Relaxed structures from a DFT study of Ta at the coincidence interface of Mo(110) with Ti-terminated TiN(111)

They can include metastable forms and reference structures, such as a clean host or a free molecule. Learned potentials proposed many of the starting structures, and made any amorphous part.

A slab (Mo83N39TaTi52, net moment 8.1 μB), relaxed in r2SCAN with the first 40 atoms held:
175
Lattice="7.2762 2.5725 0 -1.819 12.8626 0 0 0 33.65" pbc="T T F"
N 1.835 0.884 12.577
N 0.319 3.456 12.578
N 3.259 3.461 12.578
N 6.189 3.461 12.577
N 1.681 6.017 12.583
N 4.643 6.024 12.578
N 0.082 8.575 12.595
N 3.031 8.578 12.595
N 5.992 8.583 12.59
N -1.424 11.161 12.583
N 1.496 11.155 12.588
N 4.421 11.15 12.592
N 2.935 13.741 12.579
Ti 1.846 2.611 13.77
Ti 4.768 2.605 13.777
Ti 0.226 5.182 13.75
Ti 3.209 5.189 13.752
Ti 6.176 5.189 13.76
Ti 1.546 7.737 13.759
Ti 4.521 7.745 13.751
Ti -0.001 10.304 13.781
Ti 2.92 10.304 13.777
Ti 5.861 10.306 13.769
Ti -1.424 12.889 13.78
Ti 1.472 12.885 13.781
Ti 4.369 12.88 13.781
Mo 1.382 1.33 16.116
Mo 5.931 3.897 16.137
Mo -0.294 6.532 16.12
Mo 2.426 6.517 16.117
Mo 5.132 6.501 16.129
Mo -1.203 9.114 16.118
Mo 1.534 9.121 16.127
Mo 4.26 9.118 16.127
Mo 0.562 11.66 16.099
Mo 3.323 11.675 16.106
Mo 2.311 14.204 16.103
Mo 5.072 14.217 16.098
Mo 0.544 3.909 16.151
Mo 3.229 3.897 16.155
Ti 1.795 2.604 6.5
Ti 4.732 2.603 6.501
Ti 0.252 5.179 6.499
Ti 3.193 5.178 6.499
Ti 6.132 5.177 6.5
Ti 1.647 7.751 6.5
Ti 4.588 7.751 6.499
Ti 0.105 10.322 6.502
Ti 3.043 10.323 6.502
Ti 5.983 10.323 6.501
Ti -1.427 12.893 6.501
Ti 1.509 12.894 6.502
Ti 4.445 12.894 6.502
N 0.342 1.745 7.635
N 3.278 1.745 7.637
N 1.742 4.319 7.634
N 4.68 4.319 7.634
N 0.196 6.888 7.636
N 3.137 6.89 7.635
N 6.078 6.891 7.634
N 1.591 9.459 7.639
N 4.531 9.46 7.637
N 0.055 12.033 7.64
N 2.991 12.032 7.64
N 5.929 12.031 7.64
N 4.395 14.606 7.638
Ti 1.824 0.884 8.855
Ti 0.289 3.459 8.851
Ti 3.228 3.459 8.852
Ti 6.165 3.458 8.854
Ti 1.683 6.03 8.852
Ti 4.625 6.031 8.851
Ti 0.136 8.598 8.857
Ti 3.076 8.599 8.855
Ti 6.017 8.601 8.854
Ti -1.401 11.171 8.857
Ti 1.536 11.17 8.857
Ti 4.473 11.169 8.858
Ti 2.94 13.745 8.856
N 1.789 2.6 10.114
N 4.723 2.6 10.116
N 0.242 5.168 10.114
N 3.186 5.169 10.113
N 6.127 5.171 10.113
N 1.625 7.738 10.118
N 4.571 7.739 10.115
N 0.079 10.311 10.122
N 3.017 10.31 10.122
N 5.958 10.31 10.121
N -1.441 12.889 10.118
N 1.49 12.887 10.12
N 4.422 12.885 10.121
Ti 0.354 1.743 11.386
Ti 3.289 1.742 11.386
Ti 1.744 4.31 11.38
Ti 4.69 4.313 11.383
Ti 0.168 6.869 11.377
Ti 3.118 6.873 11.375
Ti 6.07 6.878 11.376
Ti 1.562 9.44 11.381
Ti 4.5 9.439 11.379
Ti 0.05 12.024 11.383
Ti 2.976 12.02 11.382
Ti 5.905 12.016 11.381
Ti 4.4 14.601 11.385
Mo -0.368 2.645 18.349
Mo 2.363 2.64 18.343
Mo 5.093 2.641 18.329
Mo 0.578 7.797 18.343
Mo -0.345 10.374 18.317
Mo 2.39 10.373 18.324
Mo 5.124 10.372 18.329
Mo -1.271 12.934 18.322
Mo 1.462 12.94 18.316
Mo 4.196 12.944 18.316
Mo 1.465 5.223 18.368
Mo 4.185 5.222 18.364
Mo 3.303 7.796 18.356
Mo 6.024 7.798 18.369
Mo 1.463 1.36 20.558
Mo 0.561 3.932 20.571
Mo 3.287 3.93 20.567
Mo 6.013 3.93 20.564
Mo -0.353 6.511 20.567
Mo 2.377 6.512 20.573
Mo 5.107 6.506 20.57
Mo -1.256 9.083 20.561
Mo 1.471 9.085 20.562
Mo 4.197 9.085 20.567
Mo 0.561 11.652 20.554
Mo 3.291 11.654 20.555
Mo 2.375 14.221 20.558
Mo 5.106 14.225 20.55
Mo -0.35 2.649 22.797
Mo 2.378 2.648 22.796
Mo 5.108 2.646 22.793
Mo 1.47 5.224 22.798
Mo 4.199 5.223 22.799
Mo 0.562 7.8 22.803
Mo 3.29 7.796 22.798
Mo 6.018 7.799 22.803
Mo -0.353 10.368 22.79
Mo 2.378 10.368 22.791
Mo 5.109 10.368 22.795
Mo -1.26 12.934 22.796
Mo 1.467 12.938 22.791
Mo 4.195 12.936 22.796
Mo 1.469 1.363 25.028
Mo 0.56 3.934 25.036
Mo 3.29 3.933 25.034
Mo 6.02 3.934 25.033
Mo -0.355 6.503 25.032
Mo 2.377 6.506 25.038
Mo 5.109 6.505 25.033
Mo -1.261 9.083 25.035
Mo 1.463 9.079 25.028
Mo 4.188 9.087 25.05
Mo 0.567 11.65 25.044
Mo 3.291 11.66 25.025
Mo 2.38 14.227 25.031
Mo 5.111 14.232 25.025
Mo -0.346 2.649 27.159
Mo 5.12 2.648 27.159
Mo 2.383 2.657 27.156
Mo 1.461 5.224 27.16
Mo 4.201 5.214 27.156
Mo 0.562 7.802 27.164
Mo 3.3 7.766 27.168
Mo 6.022 7.791 27.165
Mo -0.382 10.373 27.168
Mo 5.133 10.362 27.169
Mo -1.263 12.943 27.164
Mo 4.189 12.932 27.163
Mo 1.455 12.969 27.166
Ta 2.375 10.368 27.264

A slab (Mo83N39TaTi52, net moment 8.1 μB), relaxed in r2SCAN with the first 40 atoms held:
175
Lattice="7.2762 2.5725 0 -1.819 12.8626 0 0 0 33.65" pbc="T T F"
N 1.835 0.884 12.577
N 0.319 3.456 12.578
N 3.259 3.461 12.578
N 6.189 3.461 12.577
N 1.681 6.017 12.583
N 4.643 6.024 12.578
N 0.082 8.575 12.595
N 3.031 8.578 12.595
N 5.992 8.583 12.59
N -1.424 11.161 12.583
N 1.496 11.155 12.588
N 4.421 11.15 12.592
N 2.935 13.741 12.579
Ti 1.846 2.611 13.77
Ti 4.768 2.605 13.777
Ti 0.226 5.182 13.75
Ti 3.209 5.189 13.752
Ti 6.176 5.189 13.76
Ti 1.546 7.737 13.759
Ti 4.521 7.745 13.751
Ti -0.001 10.304 13.781
Ti 2.92 10.304 13.777
Ti 5.861 10.306 13.769
Ti -1.424 12.889 13.78
Ti 1.472 12.885 13.781
Ti 4.369 12.88 13.781
Mo 1.382 1.33 16.116
Mo 5.931 3.897 16.137
Mo -0.294 6.532 16.12
Mo 2.426 6.517 16.117
Mo 5.132 6.501 16.129
Mo -1.203 9.114 16.118
Mo 1.534 9.121 16.127
Mo 4.26 9.118 16.127
Mo 0.562 11.66 16.099
Mo 3.323 11.675 16.106
Mo 2.311 14.204 16.103
Mo 5.072 14.217 16.098
Mo 0.544 3.909 16.151
Mo 3.229 3.897 16.155
Ti 1.794 2.604 6.499
Ti 4.732 2.603 6.5
Ti 0.252 5.179 6.498
Ti 3.193 5.178 6.499
Ti 6.132 5.177 6.499
Ti 1.647 7.751 6.5
Ti 4.588 7.751 6.499
Ti 0.105 10.322 6.501
Ti 3.043 10.323 6.501
Ti 5.983 10.323 6.501
Ti -1.427 12.893 6.5
Ti 1.509 12.893 6.501
Ti 4.445 12.894 6.501
N 0.342 1.745 7.635
N 3.278 1.745 7.636
N 1.742 4.319 7.633
N 4.68 4.318 7.633
N 0.195 6.888 7.635
N 3.137 6.89 7.634
N 6.077 6.891 7.633
N 1.591 9.459 7.638
N 4.531 9.46 7.637
N 0.055 12.032 7.639
N 2.991 12.032 7.64
N 5.929 12.031 7.639
N 4.395 14.606 7.638
Ti 1.824 0.884 8.855
Ti 0.289 3.459 8.851
Ti 3.228 3.459 8.852
Ti 6.165 3.458 8.853
Ti 1.683 6.03 8.852
Ti 4.625 6.031 8.851
Ti 0.136 8.598 8.857
Ti 3.076 8.599 8.855
Ti 6.017 8.601 8.853
Ti -1.401 11.171 8.857
Ti 1.536 11.17 8.857
Ti 4.473 11.169 8.857
Ti 2.94 13.745 8.856
N 1.789 2.6 10.114
N 4.723 2.6 10.115
N 0.241 5.168 10.113
N 3.186 5.169 10.113
N 6.127 5.171 10.112
N 1.625 7.738 10.118
N 4.571 7.739 10.115
N 0.079 10.311 10.122
N 3.017 10.31 10.122
N 5.958 10.31 10.12
N -1.441 12.889 10.117
N 1.49 12.887 10.119
N 4.422 12.885 10.121
Ti 0.354 1.742 11.386
Ti 3.289 1.742 11.386
Ti 1.744 4.31 11.38
Ti 4.69 4.313 11.383
Ti 0.168 6.869 11.377
Ti 3.118 6.873 11.375
Ti 6.07 6.878 11.376
Ti 1.562 9.44 11.38
Ti 4.5 9.439 11.379
Ti 0.05 12.024 11.383
Ti 2.976 12.02 11.382
Ti 5.905 12.016 11.381
Ti 4.4 14.601 11.385
Mo 2.362 2.641 18.342
Mo 5.093 2.641 18.332
Mo 0.579 7.797 18.343
Mo -0.345 10.374 18.319
Mo 2.39 10.373 18.323
Mo 5.125 10.371 18.33
Mo -1.271 12.935 18.322
Mo 1.462 12.939 18.316
Mo 4.196 12.943 18.315
Mo -0.368 2.645 18.351
Mo 1.465 5.223 18.371
Mo 4.184 5.223 18.362
Mo 3.303 7.797 18.357
Mo 6.024 7.798 18.368
Mo 1.463 1.359 20.557
Mo 0.559 3.934 20.572
Mo 3.287 3.931 20.572
Mo 6.01 3.932 20.564
Mo -0.352 6.513 20.57
Mo 2.378 6.511 20.573
Mo 5.106 6.508 20.572
Mo -1.255 9.083 20.558
Mo 1.471 9.085 20.562
Mo 4.197 9.086 20.565
Mo 0.563 11.651 20.551
Mo 3.294 11.653 20.553
Mo 2.376 14.221 20.556
Mo 5.106 14.224 20.556
Mo 5.109 2.648 22.795
Mo -0.354 2.654 22.799
Mo 2.386 2.657 22.786
Mo 1.471 5.227 22.803
Mo 4.198 5.227 22.802
Mo 0.56 7.796 22.802
Mo 3.289 7.797 22.803
Mo 6.015 7.798 22.8
Mo -0.352 10.364 22.793
Mo 2.381 10.366 22.793
Mo 5.107 10.367 22.8
Mo -1.265 12.929 22.78
Mo 1.474 12.934 22.79
Mo 4.197 12.935 22.791
Ta 1.471 1.362 25.03
Mo 3.297 3.939 25.048
Mo 6.001 3.936 25.041
Mo 0.556 3.954 25.044
Mo -0.349 6.508 25.045
Mo 2.383 6.51 25.045
Mo 5.108 6.513 25.047
Mo -1.265 9.083 25.039
Mo 1.466 9.085 25.042
Mo 4.196 9.084 25.043
Mo 0.566 11.635 25.036
Mo 3.287 11.651 25.039
Mo 2.399 14.223 25.038
Mo 5.102 14.221 25.042
Mo 5.111 2.649 27.177
Mo -0.345 2.653 27.169
Mo 2.399 2.67 27.196
Mo 1.477 5.224 27.172
Mo 4.204 5.232 27.178
Mo 0.557 7.796 27.165
Mo 3.289 7.797 27.168
Mo 6.017 7.798 27.175
Mo -0.358 10.367 27.171
Mo 2.375 10.368 27.173
Mo 5.102 10.369 27.167
Mo -1.272 12.918 27.195
Mo 1.47 12.937 27.167
Mo 4.195 12.931 27.176

A slab (Mo84N39TaTi52, net moment 7.4 μB), relaxed in r2SCAN with the first 40 atoms held:
176
Lattice="7.2762 2.5725 0 -1.819 12.8626 0 0 0 33.65" pbc="T T F"
N 1.835 0.884 12.577
N 0.319 3.456 12.578
N 3.259 3.461 12.578
N 6.189 3.461 12.577
N 1.681 6.017 12.583
N 4.643 6.024 12.578
N 0.082 8.575 12.595
N 3.031 8.578 12.595
N 5.992 8.583 12.59
N -1.424 11.161 12.583
N 1.496 11.155 12.588
N 4.421 11.15 12.592
N 2.935 13.741 12.579
Ti 1.846 2.611 13.77
Ti 4.768 2.605 13.777
Ti 0.226 5.182 13.75
Ti 3.209 5.189 13.752
Ti 6.176 5.189 13.76
Ti 1.546 7.737 13.759
Ti 4.521 7.745 13.751
Ti -0.001 10.304 13.781
Ti 2.92 10.304 13.777
Ti 5.861 10.306 13.769
Ti -1.424 12.889 13.78
Ti 1.472 12.885 13.781
Ti 4.369 12.88 13.781
Mo 1.382 1.33 16.116
Mo 5.931 3.897 16.137
Mo -0.294 6.532 16.12
Mo 2.426 6.517 16.117
Mo 5.132 6.501 16.129
Mo -1.203 9.114 16.118
Mo 1.534 9.121 16.127
Mo 4.26 9.118 16.127
Mo 0.562 11.66 16.099
Mo 3.323 11.675 16.106
Mo 2.311 14.204 16.103
Mo 5.072 14.217 16.098
Mo 0.544 3.909 16.151
Mo 3.229 3.897 16.155
Ta 1.584 11.207 4.502
Ti 1.8 2.596 6.495
Ti 4.733 2.595 6.492
Ti 0.26 5.184 6.488
Ti 3.186 5.189 6.492
Ti 6.139 5.172 6.486
Ti 1.644 7.786 6.479
Ti 4.579 7.755 6.493
Ti 0.144 10.348 6.51
Ti 5.973 10.329 6.497
Ti 2.995 10.354 6.515
Ti 1.512 12.841 6.518
Ti -1.398 12.867 6.481
Ti 4.414 12.869 6.476
N 0.345 1.735 7.62
N 3.279 1.761 7.634
N 1.742 4.317 7.625
N 4.681 4.316 7.619
N 0.195 6.896 7.618
N 3.13 6.896 7.624
N 6.078 6.891 7.618
N 4.545 9.452 7.633
N 5.906 12.026 7.625
N 4.4 14.598 7.614
N 1.589 9.461 7.68
N 0.054 12.029 7.683
N 2.992 12.032 7.69
Ti 0.29 3.456 8.841
Ti 3.23 3.469 8.847
Ti 6.168 3.454 8.84
Ti 1.682 6.035 8.844
Ti 4.628 6.033 8.842
Ti 6.024 8.596 8.846
Ti 1.824 0.896 8.856
Ti 0.122 8.592 8.852
Ti 3.085 8.592 8.858
Ti -1.417 11.16 8.851
Ti 1.531 11.169 8.919
Ti 4.478 11.157 8.861
Ti 2.941 13.76 8.854
N 1.788 2.605 10.111
N 4.724 2.605 10.113
N 0.245 5.166 10.109
N 3.187 5.173 10.109
N 6.128 5.17 10.105
N 1.624 7.739 10.115
N 4.575 7.736 10.112
N 0.071 10.307 10.131
N 3.02 10.304 10.134
N 5.958 10.304 10.122
N -1.441 12.887 10.113
N 1.489 12.896 10.129
N 4.417 12.883 10.121
Ti 0.352 1.743 11.383
Ti 3.289 1.739 11.383
Ti 1.744 4.31 11.377
Ti 4.69 4.314 11.38
Ti 0.169 6.867 11.376
Ti 3.118 6.87 11.373
Ti 6.07 6.878 11.373
Ti 1.562 9.436 11.383
Ti 4.498 9.439 11.377
Ti 0.047 12.025 11.387
Ti 2.978 12.021 11.385
Ti 5.909 12.019 11.379
Ti 4.4 14.603 11.384
Mo 2.362 2.641 18.341
Mo 5.093 2.641 18.331
Mo 0.579 7.797 18.343
Mo -0.346 10.374 18.319
Mo 2.39 10.373 18.323
Mo 5.124 10.371 18.331
Mo -1.272 12.935 18.322
Mo 1.461 12.94 18.317
Mo 4.195 12.944 18.316
Mo -0.367 2.645 18.351
Mo 1.465 5.224 18.371
Mo 4.184 5.221 18.363
Mo 3.304 7.796 18.357
Mo 6.023 7.797 18.369
Mo 1.462 1.359 20.56
Mo 0.561 3.932 20.572
Mo 3.287 3.93 20.569
Mo 6.012 3.93 20.565
Mo -0.352 6.513 20.569
Mo 2.378 6.511 20.572
Mo 5.108 6.507 20.573
Mo -1.256 9.084 20.556
Mo 1.471 9.085 20.561
Mo 4.197 9.086 20.565
Mo 0.561 11.653 20.552
Mo 3.291 11.654 20.553
Mo 2.373 14.223 20.556
Mo 5.105 14.224 20.553
Mo -0.35 2.649 22.801
Mo 2.379 2.648 22.799
Mo 5.108 2.648 22.796
Mo 1.469 5.223 22.801
Mo 4.198 5.223 22.802
Mo 0.559 7.796 22.798
Mo 3.288 7.796 22.799
Mo 6.017 7.796 22.8
Mo -0.351 10.367 22.791
Mo 2.378 10.368 22.793
Mo 5.107 10.369 22.796
Mo -1.259 12.938 22.794
Mo 1.469 12.938 22.792
Mo 4.197 12.939 22.791
Mo 1.47 1.361 25.035
Mo 0.56 3.934 25.041
Mo 3.29 3.934 25.039
Mo 6.018 3.933 25.037
Mo -0.352 6.51 25.04
Mo 2.378 6.509 25.041
Mo 5.107 6.508 25.041
Mo -1.261 9.083 25.035
Mo 1.467 9.084 25.036
Mo 4.195 9.083 25.038
Mo 0.559 11.654 25.032
Mo 3.287 11.655 25.033
Mo 2.379 14.225 25.034
Mo 5.107 14.226 25.033
Mo -0.346 2.65 27.163
Mo 2.382 2.649 27.163
Mo 5.11 2.649 27.162
Mo 1.47 5.223 27.163
Mo 4.2 5.223 27.163
Mo 0.556 7.796 27.162
Mo 3.286 7.796 27.162
Mo 6.016 7.796 27.163
Mo -0.353 10.368 27.161
Mo 2.375 10.368 27.161
Mo 5.103 10.369 27.162
Mo -1.258 12.939 27.161
Mo 1.469 12.939 27.161
Mo 4.196 12.939 27.161

A slab (Mo84N39TaTi52, net moment 3.2 μB), relaxed in r2SCAN with the first 40 atoms held:
176
Lattice="7.2762 2.5725 0 -1.819 12.8626 0 0 0 33.65" pbc="T T F"
N 1.835 0.884 12.577
N 0.319 3.456 12.578
N 3.259 3.461 12.578
N 6.189 3.461 12.577
N 1.681 6.017 12.583
N 4.643 6.024 12.578
N 0.082 8.575 12.595
N 3.031 8.578 12.595
N 5.992 8.583 12.59
N -1.424 11.161 12.583
N 1.496 11.155 12.588
N 4.421 11.15 12.592
N 2.935 13.741 12.579
Ti 1.846 2.611 13.77
Ti 4.768 2.605 13.777
Ti 0.226 5.182 13.75
Ti 3.209 5.189 13.752
Ti 6.176 5.189 13.76
Ti 1.546 7.737 13.759
Ti 4.521 7.745 13.751
Ti -0.001 10.304 13.781
Ti 2.92 10.304 13.777
Ti 5.861 10.306 13.769
Ti -1.424 12.889 13.78
Ti 1.472 12.885 13.781
Ti 4.369 12.88 13.781
Mo 1.382 1.33 16.116
Mo 5.931 3.897 16.137
Mo -0.294 6.532 16.12
Mo 2.426 6.517 16.117
Mo 5.132 6.501 16.129
Mo -1.203 9.114 16.118
Mo 1.534 9.121 16.127
Mo 4.26 9.118 16.127
Mo 0.562 11.66 16.099
Mo 3.323 11.675 16.106
Mo 2.311 14.204 16.103
Mo 5.072 14.217 16.098
Mo 0.544 3.909 16.151
Mo 3.229 3.897 16.155
Ta 1.591 11.19 4.502
Ti 1.801 2.595 6.495
Ti 4.732 2.592 6.492
Ti 0.26 5.183 6.487
Ti 3.187 5.189 6.492
Ti 6.137 5.171 6.484
Ti 1.643 7.792 6.47
Ti 4.578 7.757 6.492
Ti 0.142 10.346 6.516
Ti 5.972 10.333 6.496
Ti 2.998 10.352 6.526
Ti 1.513 12.841 6.522
Ti -1.396 12.866 6.475
Ti 4.415 12.866 6.469
N 0.344 1.736 7.617
N 3.28 1.761 7.633
N 1.743 4.317 7.623
N 4.681 4.316 7.618
N 0.195 6.896 7.615
N 3.131 6.896 7.622
N 6.078 6.891 7.616
N 4.545 9.452 7.634
N 5.907 12.025 7.628
N 4.4 14.599 7.612
N 1.588 9.461 7.683
N 0.054 12.029 7.683
N 2.992 12.032 7.691
Ti 0.291 3.457 8.84
Ti 3.23 3.469 8.847
Ti 6.168 3.456 8.838
Ti 1.683 6.036 8.841
Ti 4.63 6.032 8.841
Ti 6.024 8.595 8.846
Ti 1.824 0.895 8.857
Ti 0.124 8.59 8.855
Ti 3.085 8.591 8.859
Ti -1.418 11.161 8.851
Ti 1.531 11.169 8.921
Ti 4.478 11.158 8.863
Ti 2.941 13.758 8.855
N 1.788 2.605 10.11
N 4.725 2.605 10.112
N 0.245 5.167 10.108
N 3.187 5.173 10.108
N 6.128 5.17 10.105
N 1.624 7.738 10.114
N 4.575 7.736 10.112
N 0.071 10.307 10.13
N 3.02 10.304 10.135
N 5.958 10.304 10.122
N -1.441 12.887 10.112
N 1.489 12.896 10.129
N 4.418 12.883 10.121
Ti 0.352 1.744 11.383
Ti 3.289 1.74 11.384
Ti 1.743 4.31 11.376
Ti 4.69 4.313 11.38
Ti 0.169 6.867 11.375
Ti 3.118 6.87 11.372
Ti 6.071 6.878 11.373
Ti 1.562 9.436 11.383
Ti 4.499 9.439 11.378
Ti 0.047 12.025 11.387
Ti 2.978 12.022 11.386
Ti 5.909 12.018 11.379
Ti 4.4 14.603 11.383
Mo 2.362 2.641 18.342
Mo 5.092 2.641 18.331
Mo 0.579 7.797 18.343
Mo -0.346 10.374 18.319
Mo 2.39 10.373 18.323
Mo 5.124 10.371 18.331
Mo -1.272 12.935 18.322
Mo 1.461 12.94 18.317
Mo 4.195 12.944 18.316
Mo -0.367 2.645 18.351
Mo 1.465 5.224 18.371
Mo 4.184 5.221 18.363
Mo 3.304 7.796 18.357
Mo 6.023 7.797 18.369
Mo 1.462 1.359 20.56
Mo 0.56 3.931 20.572
Mo 3.287 3.93 20.57
Mo 6.012 3.93 20.565
Mo -0.352 6.513 20.57
Mo 2.378 6.51 20.572
Mo 5.108 6.507 20.573
Mo -1.256 9.083 20.556
Mo 1.47 9.085 20.561
Mo 4.197 9.086 20.565
Mo 0.56 11.652 20.552
Mo 3.291 11.654 20.553
Mo 2.373 14.222 20.556
Mo 5.105 14.223 20.553
Mo -0.35 2.649 22.802
Mo 2.379 2.648 22.799
Mo 5.108 2.648 22.796
Mo 1.469 5.223 22.801
Mo 4.198 5.222 22.802
Mo 0.559 7.796 22.798
Mo 3.288 7.796 22.8
Mo 6.017 7.795 22.801
Mo -0.351 10.367 22.791
Mo 2.377 10.368 22.793
Mo 5.106 10.368 22.796
Mo -1.259 12.938 22.794
Mo 1.468 12.938 22.792
Mo 4.196 12.939 22.791
Mo 1.47 1.361 25.036
Mo 0.56 3.934 25.041
Mo 3.289 3.934 25.039
Mo 6.018 3.933 25.038
Mo -0.352 6.51 25.04
Mo 2.377 6.509 25.041
Mo 5.107 6.508 25.041
Mo -1.262 9.083 25.035
Mo 1.466 9.083 25.037
Mo 4.195 9.083 25.038
Mo 0.559 11.654 25.033
Mo 3.287 11.655 25.034
Mo 2.379 14.224 25.034
Mo 5.107 14.225 25.033
Mo -0.347 2.649 27.163
Mo 2.382 2.649 27.163
Mo 5.11 2.649 27.162
Mo 1.47 5.223 27.163
Mo 4.2 5.223 27.163
Mo 0.556 7.795 27.162
Mo 3.286 7.795 27.163
Mo 6.016 7.796 27.163
Mo -0.353 10.367 27.161
Mo 2.375 10.368 27.162
Mo 5.103 10.368 27.162
Mo -1.258 12.939 27.162
Mo 1.469 12.939 27.161
Mo 4.196 12.939 27.161
